Relaxed structures from a DFT study of As on C's site next to Mg on C's site in C (Fd-3m)

They can include metastable forms and reference structures, such as a clean host or a free molecule. Learned potentials proposed many of the starting structures, and made any amorphous part.

A periodic cell (AsC254Mg, charge +1), relaxed in DD-r2SCAN (17.3% exact exchange):
256
Lattice="-7.0916 7.0916 7.0916 7.0916 -7.0916 7.0916 7.0916 7.0916 -7.0916" pbc="T T T"
C 6.203 6.201 -6.2
C 7.095 5.314 -5.315
C 5.318 7.091 -5.316
C 4.433 6.206 -4.432
C 3.551 3.548 -3.549
C 7.087 3.545 -3.545
C 5.319 5.318 -3.549
C 3.552 7.099 -3.547
C 2.668 2.666 -2.659
C 4.434 4.429 -2.666
C 7.966 4.434 -2.655
C 2.672 6.218 -2.663
C 6.204 6.204 -2.665
C 4.435 7.98 -2.663
C 2.66 9.751 -2.659
C 9.69 2.675 -2.604
C 3.548 1.772 -1.772
C 7.08 1.771 -1.769
C 5.317 3.539 -1.78
C 1.792 3.566 -1.771
C 3.551 5.316 -1.784
C 7.086 5.317 -1.779
C 5.319 7.088 -1.783
C 3.546 8.864 -1.777
C 1.776 10.634 -1.768
C 10.551 1.769 -1.721
C 8.826 3.553 -1.744
C 2.663 0.887 -0.882
C 6.199 0.886 -0.886
C 0.918 2.693 -0.854
C 4.432 2.657 -0.887
C 7.955 2.658 -0.87
C 2.668 4.437 -0.886
C 6.2 4.419 -0.899
C 0.889 6.217 -0.883
C 4.432 6.189 -0.909
C 2.656 7.974 -0.897
C 0.886 9.749 -0.885
C 9.702 0.884 -0.844
C 0.001 -0.002 0.008
C 3.548 -0.005 0.005
C 7.084 0.004 0.002
C 10.616 -0.002 0.02
C 1.786 1.776 0.014
C 5.314 1.771 0.001
C 8.837 1.772 0.025
C 3.547 3.544 0
C 7.079 3.539 0.003
C 0 3.566 0.02
C 1.77 5.317 -0.001
C 5.318 5.294 -0.027
C 3.538 7.063 -0.037
C 1.769 8.858 -0.003
C 0.003 10.634 0.005
C 6.206 6.163 0.839
C 4.416 7.923 0.827
C 6.208 -0.875 0.884
C 9.745 -0.887 0.897
C 0.89 0.887 0.892
C 4.431 0.886 0.888
C 7.964 0.89 0.9
C 11.516 0.886 0.896
C -0.888 2.666 0.896
C 2.665 2.659 0.893
C 6.198 2.657 0.889
C 9.744 2.659 0.894
C 0.885 4.437 0.897
C 4.431 4.425 0.881
C 7.977 4.422 0.881
C -0.891 6.218 0.9
C 2.65 6.194 0.878
C 0.874 7.974 0.884
C 2.664 9.73 0.893
C -0.887 9.751 0.888
C 0.893 11.518 0.892
C 5.321 7.039 1.687
C 3.489 8.726 1.717
C 3.558 -1.785 1.787
C 10.639 -1.773 1.776
C 7.119 -1.736 1.766
C 1.776 -0.005 1.776
C 5.318 0.004 1.774
C 8.866 0.011 1.779
C -0.001 1.772 1.776
C 3.548 1.772 1.776
C 7.083 1.774 1.78
C 10.634 1.776 1.779
C -1.777 3.548 1.779
C 1.772 3.544 1.776
C 5.314 3.54 1.771
C 8.863 3.543 1.775
C -0.012 5.316 1.779
C 3.539 5.31 1.767
C 7.092 5.298 1.753
C -1.775 7.099 1.78
C 1.735 7.063 1.766
C -0.005 8.864 1.774
C -1.773 10.635 1.776
C 1.784 10.624 1.787
C 6.259 -2.6 2.644
C 2.599 7.923 2.644
C 2.664 -2.666 2.68
C 9.757 -2.654 2.66
C 0.886 -0.888 2.661
C 4.434 -0.881 2.663
C 7.993 -0.864 2.66
C -0.887 0.885 2.66
C 2.66 0.886 2.66
C 6.202 0.891 2.663
C 9.753 0.893 2.662
C -2.66 2.659 2.662
C 0.884 2.657 2.66
C 4.432 2.657 2.66
C 7.976 2.659 2.662
C -0.894 4.429 2.662
C 2.653 4.425 2.66
C 6.204 4.422 2.652
C -2.66 6.206 2.662
C 0.863 6.189 2.66
C 4.424 6.196 2.652
C -0.892 7.98 2.663
C 0.879 9.748 2.663
C -2.658 9.75 2.66
C -0.887 11.522 2.659
C 7.143 -3.46 3.55
C 5.321 -1.752 3.549
C 8.888 -1.746 3.546
C 0 -0.001 3.543
C 3.546 0.004 3.547
C 7.094 0.01 3.547
C -1.773 1.772 3.545
C 1.773 1.771 3.543
C 5.319 1.774 3.547
C 8.864 1.776 3.548
C -3.544 3.543 3.547
C -0.008 3.539 3.545
C 3.543 3.54 3.543
C 7.091 3.543 3.546
C -1.777 5.318 3.548
C 1.745 5.294 3.546
C 5.306 5.302 3.534
C 3.459 7.039 3.55
C -3.544 7.091 3.546
C -0.011 7.088 3.547
C -1.775 8.864 3.547
C 1.75 8.861 3.549
C 1.769 -1.77 3.553
C 3.489 -3.49 3.684
C 8.019 -2.611 4.434
C 2.656 -0.875 4.436
C 6.209 -0.872 4.437
C 0.886 0.886 4.427
C 4.435 0.89 4.431
C 7.978 0.892 4.432
C -0.889 2.656 4.428
C 2.661 2.657 4.426
C 6.205 2.659 4.433
C -2.66 4.43 4.433
C 0.873 4.419 4.428
C 4.424 4.422 4.432
C 7.982 4.427 4.431
C -4.428 6.201 4.431
C -0.893 6.204 4.432
C 2.61 6.163 4.434
C 6.193 6.161 4.421
C -2.66 7.977 4.433
C 0.871 7.973 4.437
C -0.892 9.747 4.431
C 6.259 -4.173 4.487
C 4.416 -2.6 4.488
C 4.172 7.923 4.487
C 3.538 -1.736 5.347
C 7.1 -1.749 5.328
C 1.773 0.004 5.313
C 5.319 0.01 5.322
C 8.865 0.006 5.314
C 0.002 1.771 5.308
C 3.552 1.774 5.311
C 7.092 1.775 5.32
C -1.773 3.545 5.315
C 1.774 3.539 5.307
C 5.318 3.543 5.319
C -3.544 5.314 5.323
C -0.007 5.317 5.314
C 3.525 5.298 5.32
C 7.093 5.311 5.321
C -5.312 7.089 5.321
C -1.777 7.09 5.32
C 1.748 7.082 5.328
C 7.15 -5.238 5.379
C 5.322 -3.46 5.371
C 5.237 7.032 5.379
C 6.193 -6.194 6.249
C 4.424 -4.425 6.215
C 2.65 -2.651 6.217
C 6.206 -2.611 6.247
C 0.889 -0.89 6.193
C 4.432 -0.864 6.222
C -0.883 0.881 6.19
C 2.672 0.89 6.193
C 6.204 0.892 6.206
C -2.657 2.656 6.199
C 0.902 2.658 6.183
C 4.433 2.659 6.204
C -4.428 4.426 6.213
C -0.883 4.434 6.194
C 2.653 4.422 6.205
C 6.203 4.427 6.21
C -2.659 6.204 6.206
C 0.873 6.202 6.209
C 4.398 6.172 6.238
C 5.306 -5.307 7.108
C 3.539 -3.54 7.1
C 1.77 -1.772 7.093
C 5.318 -1.746 7.116
C 0.008 -0.01 7.067
C 3.551 0.011 7.094
C 7.086 0.006 7.093
C -1.771 1.77 7.07
C 1.796 1.772 7.065
C 5.319 1.776 7.092
C -3.533 3.532 7.104
C 3.547 3.543 7.091
C 0.027 3.553 7.055
C -5.315 5.314 7.097
C -1.767 5.321 7.089
C 1.773 5.32 7.09
C 5.314 5.305 7.106
C 0.927 0.884 7.93
C -0.832 2.675 7.919
C 4.431 -2.654 7.986
C 2.668 -0.887 7.973
C 4.434 0.893 7.981
C 2.666 2.659 7.973
C -2.64 4.426 7.984
C 0.897 4.44 7.97
C 4.431 4.425 7.985
C -4.428 6.197 7.984
C 1.792 -0.002 8.845
C 0.051 1.769 8.779
C -1.636 3.602 8.808
C 3.547 -1.773 8.867
C 3.551 1.776 8.863
C 1.78 3.552 8.859
C -0.833 0.832 9.492
C 0.918 -0.919 9.718
C 2.668 0.886 9.744
C 0.895 2.667 9.744
C 2.665 -2.666 9.751
As -2.416 2.415 9.996
C 1.786 -1.787 10.634
C 0.059 -0.06 10.557
C 1.789 1.784 10.626
Mg -1.144 1.143 11.268
C 0.929 0.898 11.513
C 0.884 -0.885 13.296

A periodic cell (AsC254Mg, net moment 1 μB), relaxed in DD-r2SCAN (17.3% exact exchange):
256
Lattice="-7.0916 7.0916 7.0916 7.0916 -7.0916 7.0916 7.0916 7.0916 -7.0916" pbc="T T T"
C 7.854 6.123 -4.35
C 6.151 7.991 -4.358
C 5.307 5.312 -3.539
C 8.844 5.307 -3.534
C 7.04 7.08 -3.493
C 5.272 8.862 -3.496
C 9.748 2.66 -2.66
C 4.43 4.432 -2.659
C 7.974 4.42 -2.647
C 6.177 6.202 -2.626
C 4.404 7.979 -2.631
C 7.096 1.772 -1.773
C 5.329 3.549 -1.776
C 8.862 3.541 -1.768
C 3.549 5.329 -1.773
C 7.087 5.316 -1.762
C 5.301 7.093 -1.752
C 3.53 8.86 -1.759
C 9.747 0.886 -0.886
C 0.97 2.717 -0.944
C 4.454 2.668 -0.896
C 7.98 2.657 -0.884
C 11.52 2.658 -0.885
C 6.21 4.434 -0.882
C 9.748 4.433 -0.887
C 2.677 4.453 -0.89
C 0.886 6.207 -0.886
C 4.429 6.212 -0.876
C 2.65 7.977 -0.878
C 6.201 7.979 -0.877
C 4.429 9.746 -0.88
C 2.661 11.49 -0.913
C 2.025 1.893 -0.121
C 7.094 0.003 0.002
C 5.331 1.777 -0.005
C 8.863 1.772 0.001
C 12.378 1.76 0.013
C 7.096 3.546 0.001
C 10.633 3.549 0.002
C 0.011 3.577 0.013
C 3.594 3.591 0.002
C 1.778 5.327 0
C 5.331 5.333 0.004
C -0.001 7.091 0.001
C 3.541 7.094 0.007
C 1.768 8.86 0.002
C 5.317 8.864 0.005
C 3.547 10.626 -0.003
C 1.783 12.357 -0.05
Mg 0.325 1.447 0.326
C 6.208 -0.886 0.886
C 9.744 -0.888 0.889
C 4.449 0.889 0.884
C 7.978 0.887 0.886
C 11.509 0.876 0.897
C 2.732 2.712 0.873
C 6.213 2.662 0.885
C 9.747 2.659 0.887
C 0.895 4.446 0.897
C 7.98 4.432 0.885
C 4.46 4.459 0.885
C -0.887 6.207 0.887
C 2.66 6.21 0.889
C 6.212 6.213 0.887
C 0.885 7.977 0.886
C 4.431 7.979 0.89
C 2.658 9.747 0.886
C 0.882 11.505 0.883
C -0.945 2.717 0.971
As 1.593 0.178 1.594
C 7.091 -1.772 1.773
C 5.324 0.002 1.771
C 8.861 0.001 1.772
C 12.4 -0.007 1.78
C 3.597 1.823 1.785
C 7.094 1.77 1.769
C 10.627 1.773 1.779
C 8.863 3.544 1.771
C 1.778 3.555 1.78
C 5.339 3.562 1.772
C -0.001 5.327 1.779
C 3.55 5.326 1.773
C 7.097 5.322 1.771
C 1.771 7.093 1.772
C 5.319 7.094 1.773
C 0.001 8.86 1.769
C 3.543 8.864 1.773
C 1.769 10.631 1.771
C -0.051 12.357 1.785
C -0.122 1.893 2.027
C 6.203 -2.659 2.658
C 4.427 -0.879 2.651
C 7.977 -0.883 2.655
C 11.514 -0.891 2.664
C 6.208 0.886 2.659
C 9.744 0.883 2.661
C 2.74 1.009 2.741
C 0.872 2.712 2.734
C 4.464 2.686 2.663
C 7.977 2.651 2.652
C 11.501 2.662 2.678
C 2.662 4.44 2.664
C 6.214 4.434 2.653
C 9.746 4.433 2.657
C -0.891 4.453 2.678
C 0.888 6.21 2.661
C 4.43 6.207 2.656
C -0.88 7.977 2.652
C 2.654 7.978 2.655
C 6.204 7.978 2.657
C 0.885 9.747 2.659
C -0.915 11.49 2.663
C 2.65 11.527 2.651
C 3.542 -3.543 3.543
C 7.093 -3.543 3.542
C 5.314 -1.771 3.543
C 8.862 -1.764 3.537
C 7.091 0 3.545
C 5.329 1.776 3.548
C 8.861 1.766 3.543
C 7.095 3.532 3.531
C 5.317 5.314 3.535
C 8.863 5.313 3.538
C 0.005 7.094 3.543
C 3.535 7.092 3.537
C 7.09 7.085 3.537
C -1.76 8.86 3.531
C 1.772 8.864 3.545
C 5.314 8.862 3.542
C -0.005 10.626 3.548
C 3.556 0.019 3.557
C 10.628 0 3.552
C 1.783 1.823 3.599
C 10.626 3.546 3.551
C 0.001 3.592 3.595
C 3.551 3.556 3.552
C -1.775 5.329 3.551
C 1.771 5.326 3.552
C 4.43 -2.658 4.431
C 7.982 -2.642 4.414
C 2.65 -0.879 4.429
C 6.203 -0.885 4.431
C 9.748 -0.883 4.432
C 4.443 0.889 4.445
C 7.975 0.883 4.432
C 9.743 2.649 4.43
C 6.208 2.653 4.43
C -2.66 4.432 4.432
C 4.432 4.433 4.433
C 7.975 4.403 4.405
C -0.877 6.212 4.43
C 2.655 6.207 4.432
C 6.201 6.187 4.411
C -2.632 7.979 4.405
C 0.888 7.979 4.432
C 4.413 7.972 4.414
C -0.882 9.746 4.43
C 0.882 0.889 4.451
C -0.897 2.668 4.455
C 2.661 2.686 4.466
C 0.884 4.459 4.461
C 5.321 -3.55 5.322
C 8.888 -3.507 5.28
C 3.542 -1.771 5.316
C 7.093 -1.77 5.316
C 1.769 0.002 5.325
C 5.322 0.001 5.324
C 8.861 0 5.32
C -0.006 1.777 5.332
C 3.547 1.776 5.33
C 7.091 1.768 5.319
C -1.777 3.549 5.33
C 5.314 3.534 5.316
C 8.862 3.524 5.302
C 1.77 3.562 5.34
C -3.541 5.312 5.308
C 0.003 5.333 5.332
C 3.534 5.314 5.318
C 7.092 5.269 5.273
C -1.753 7.093 5.302
C 1.771 7.094 5.32
C 5.279 7.066 5.28
C -3.498 8.862 5.273
C 3.541 8.862 5.316
C 6.146 7.893 6.148
C 6.205 -2.657 6.207
C 0.885 -0.886 6.209
C 4.43 -0.885 6.204
C 2.658 0.886 6.209
C 6.206 0.883 6.207
C 7.975 2.65 6.202
C 0.884 2.662 6.215
C 4.429 2.653 6.21
C -0.883 4.434 6.211
C 2.651 4.434 6.216
C 6.195 4.409 6.196
C 7.964 6.131 6.152
C -2.627 6.202 6.178
C 0.886 6.213 6.213
C 4.41 6.187 6.202
C -4.359 7.991 6.152
C -0.878 7.979 6.202
C 6.97 6.838 6.971
C -3.494 7.08 7.042
C 1.772 -1.772 7.092
C 5.314 -1.77 7.094
C 0.001 0.003 7.096
C 3.543 0 7.092
C 1.768 1.77 7.096
C 5.317 1.768 7.092
C -0.001 3.546 7.097
C 3.53 3.532 7.096
C 7.086 3.532 7.087
C -1.763 5.316 7.088
C 1.769 5.322 7.098
C 5.272 5.269 7.094
C 3.536 7.085 7.092
C -4.352 6.123 7.856
C 4.413 -2.642 7.984
C 2.654 -0.883 7.978
C 0.885 0.887 7.979
C 4.431 0.883 7.977
C 6.201 2.65 7.977
C -0.886 2.657 7.981
C 2.651 2.651 7.979
C -2.648 4.42 7.975
C 0.884 4.432 7.981
C 4.404 4.403 7.977
C 6.151 6.131 7.965
C -3.536 5.307 8.846
C 5.279 -3.507 8.89
C 3.535 -1.764 8.864
C 1.771 0.001 8.863
C 5.319 0 8.862
C -0.001 1.772 8.865
C 3.541 1.766 8.862
C -1.769 3.541 8.863
C 1.769 3.544 8.864
C 5.301 3.524 8.863
C 3.537 5.313 8.864
C 0.888 -0.888 9.746
C 4.43 -0.883 9.749
C 2.66 0.883 9.746
C 4.429 2.649 9.744
C -2.662 2.66 9.75
C 0.886 2.659 9.749
C 2.656 4.433 9.748
C 3.55 0 10.63
C 1.778 1.773 10.629
C 3.549 3.546 10.627
C 2.662 -0.891 11.516
C 0.895 0.876 11.51
C -0.886 2.658 11.521
C 2.677 2.662 11.503
C 1.778 -0.007 12.401
C 0.011 1.76 12.379

A periodic cell (AsC254Mg, charge -1), relaxed in DD-r2SCAN (17.3% exact exchange):
256
Lattice="-7.0916 7.0916 7.0916 7.0916 -7.0916 7.0916 7.0916 7.0916 -7.0916" pbc="T T T"
C 7.975 6.2 -4.431
C 6.202 7.971 -4.429
C 5.33 5.317 -3.558
C 3.548 3.548 -3.549
C 7.091 3.547 -3.546
C 8.857 5.316 -3.549
C 7.091 7.084 -3.54
C 5.313 8.854 -3.541
C 6.205 2.661 -2.657
C 9.745 2.663 -2.661
C 4.454 4.438 -2.682
C 7.975 4.431 -2.659
C 6.208 6.203 -2.661
C 4.431 7.977 -2.659
C 3.54 1.777 -1.768
C 7.092 1.783 -1.762
C 5.321 3.548 -1.776
C 8.859 3.547 -1.772
C 3.59 5.333 -1.817
C 7.091 5.316 -1.771
C 5.328 7.095 -1.773
C 3.547 8.874 -1.775
C 2.655 0.885 -0.883
C 6.205 0.888 -0.884
C 9.745 0.884 -0.881
C 4.432 2.662 -0.883
C 7.974 2.664 -0.881
C 11.503 2.651 -0.894
C 6.206 4.433 -0.885
C 9.742 4.431 -0.888
C 2.717 4.513 -0.945
C 4.452 6.22 -0.891
C 7.977 6.197 -0.878
C 2.666 7.998 -0.894
C 2.653 11.526 -0.881
C 0.884 13.294 -0.885
C 1.941 5.562 -0.168
C 3.548 -0.004 0.004
C 7.091 -0.001 0.002
C 1.762 1.749 0.011
C 12.362 1.727 0.006
C 5.321 1.769 0.004
C 8.859 1.773 0.002
C 7.091 3.547 0.002
C 10.625 3.541 -0.004
C 3.568 3.555 0.011
C 5.326 5.323 0
C 8.86 5.315 0.003
C 3.59 7.138 0.006
C 7.092 7.088 0.006
C 1.776 8.875 -0.004
C 0.002 10.641 0.003
C 1.77 12.409 0.002
Mg 1.373 3.944 0.399
C 2.658 -0.889 0.888
C 0.878 0.875 0.894
C 4.454 0.863 0.893
C 7.975 0.886 0.886
C 11.494 0.858 0.885
C 6.206 2.66 0.888
C 9.742 2.657 0.886
C 4.442 4.439 0.894
C 7.976 4.432 0.887
C 6.208 6.205 0.889
C 2.707 6.265 0.867
C 0.887 7.993 0.885
C 4.459 8.006 0.885
C -0.888 9.755 0.887
C 2.66 9.758 0.886
C 0.885 11.525 0.887
C -0.888 13.292 0.889
C 2.717 2.6 0.969
As 0.127 5.19 1.645
C 1.772 -0.008 1.779
C 5.33 -0.013 1.772
C 8.857 -0.004 1.771
C 12.404 -0.008 1.773
C 3.59 1.728 1.788
C -0.006 1.765 1.778
C 7.091 1.774 1.771
C 10.617 1.756 1.772
C 5.326 3.545 1.779
C 8.86 3.548 1.77
C 3.552 5.323 1.778
C 7.092 5.316 1.772
C 1.814 7.137 1.785
C 5.325 7.096 1.773
C 0 8.871 1.773
C 3.561 8.884 1.772
C -1.773 10.638 1.773
C 1.769 10.641 1.77
C 0.001 12.408 1.772
C 1.941 3.377 2.017
C 9.749 -2.659 2.658
C 4.433 -0.891 2.658
C 7.975 -0.886 2.655
C 11.525 -0.889 2.655
C 2.663 0.865 2.675
C 6.208 0.884 2.658
C 9.74 0.884 2.653
C 0.905 2.61 2.72
C 11.493 2.634 2.66
C 4.452 2.654 2.675
C 7.977 2.667 2.652
C 2.707 4.412 2.72
C 6.208 4.434 2.661
C 9.745 4.432 2.66
C 4.438 6.207 2.662
C 7.976 6.199 2.654
C -0.885 7.983 2.657
C 2.683 8.007 2.66
C 6.206 7.976 2.655
C 0.885 9.755 2.66
C -0.882 11.524 2.654
C 2.65 11.523 2.652
C -0.993 4.326 2.765
C 0.991 6.31 2.765
C 5.312 -1.774 3.539
C 8.864 -1.768 3.538
C 7.091 0.005 3.539
C 10.637 0.003 3.536
C 8.859 1.786 3.531
C 10.625 3.542 3.55
C 7.092 3.551 3.543
C 8.862 5.318 3.546
C 7.092 7.079 3.534
C -1.774 8.866 3.546
C 1.775 8.876 3.55
C 5.314 8.863 3.536
C 3.531 10.641 3.531
C 3.545 -0.011 3.55
C 1.766 1.727 3.593
C 5.328 1.772 3.55
C -0.012 3.503 3.593
C 3.59 3.551 3.593
C -1.802 5.302 3.575
C 1.814 5.33 3.593
C 5.325 5.317 3.551
C 0.015 7.12 3.575
C 3.554 7.096 3.551
C 9.747 -4.43 4.432
C 4.403 -2.662 4.405
C 7.97 -2.652 4.422
C 2.649 -0.894 4.431
C 6.202 -0.885 4.426
C 9.755 -0.871 4.411
C 4.431 0.886 4.432
C 7.979 0.914 4.405
C 6.211 2.668 4.431
C 9.745 2.664 4.431
C 0.887 4.43 4.448
C 7.978 4.434 4.433
C -4.435 6.204 4.434
C -0.885 6.202 4.438
C 6.206 6.2 4.431
C -2.662 7.979 4.434
C 4.432 7.978 4.433
C 0.888 0.858 4.461
C -0.888 2.634 4.463
C 2.666 2.651 4.453
C -2.682 4.432 4.455
C 4.459 4.43 4.461
C 2.683 6.205 4.463
C 0.885 8 4.455
C 5.271 -3.541 5.274
C 8.853 -3.536 5.296
C 3.525 -1.775 5.303
C 7.086 -1.769 5.312
C 1.767 -0.016 5.333
C 5.313 0.004 5.31
C 8.858 0.046 5.274
C 0 1.756 5.339
C 3.547 1.77 5.329
C 7.092 1.792 5.303
C -1.778 3.542 5.331
C 1.776 3.541 5.33
C 5.333 3.55 5.333
C 8.862 3.55 5.32
C -3.558 5.316 5.33
C 0 5.318 5.326
C 3.561 5.317 5.339
C 7.092 5.318 5.321
C -1.774 7.091 5.321
C 1.775 7.095 5.331
C 5.314 7.081 5.319
C 3.535 8.862 5.317
C 7.895 -4.492 6.147
C 6.144 -2.68 6.156
C 4.401 -0.886 6.181
C 7.997 -0.827 6.156
C -0.881 0.884 6.215
C 2.654 0.884 6.211
C 6.203 0.916 6.181
C -2.658 2.664 6.21
C 0.886 2.657 6.213
C 4.433 2.663 6.211
C 7.978 2.667 6.203
C -0.888 4.432 6.21
C 2.66 4.431 6.213
C 6.212 4.432 6.214
C -2.662 6.204 6.208
C 0.885 6.205 6.21
C 4.433 6.198 6.215
C 6.189 7.956 6.201
C 6.847 -3.715 6.923
C 5.271 -1.762 7.05
C 7.079 0.046 7.05
C 3.533 0.003 7.089
C -1.759 1.786 7.096
C 1.77 1.773 7.096
C 5.314 1.784 7.089
C -3.547 3.55 7.094
C 0.002 3.548 7.096
C 3.544 3.547 7.096
C -1.773 5.318 7.093
C 1.769 5.315 7.096
C 5.321 5.316 7.098
C 3.531 7.076 7.096
C 7.085 7.083 7.092
C 6.098 -0.781 7.873
C 6.144 -4.482 7.959
C 4.416 -2.662 7.977
C 2.654 -0.887 7.979
C 0.886 0.886 7.981
C 4.409 0.908 7.979
C -0.88 2.667 7.979
C 2.653 2.664 7.981
C -2.66 4.434 7.978
C 0.885 4.432 7.98
C 4.431 4.431 7.981
C -0.882 6.199 7.979
C 2.65 6.197 7.979
C 5.289 0.028 8.849
C 5.271 -3.589 8.876
C 3.538 -1.774 8.864
C 1.77 -0.001 8.865
C 0.001 1.774 8.865
C 3.534 1.783 8.863
C 1.77 3.547 8.865
C -1.771 3.551 8.863
C -3.548 5.318 8.863
C 0.001 5.317 8.863
C 3.543 5.316 8.865
C 4.426 -0.889 9.749
C -2.659 2.668 9.745
C 0.884 2.66 9.749
C -0.888 4.434 9.747
C 2.656 0.888 9.75
C 4.43 2.661 9.75
C 3.543 0 10.638
C 1.769 1.769 10.634
C -0.006 3.545 10.63
C 0.879 0.863 11.501
C -0.903 2.654 11.503
C 1.769 -0.004 12.408
C -0.016 1.728 12.366
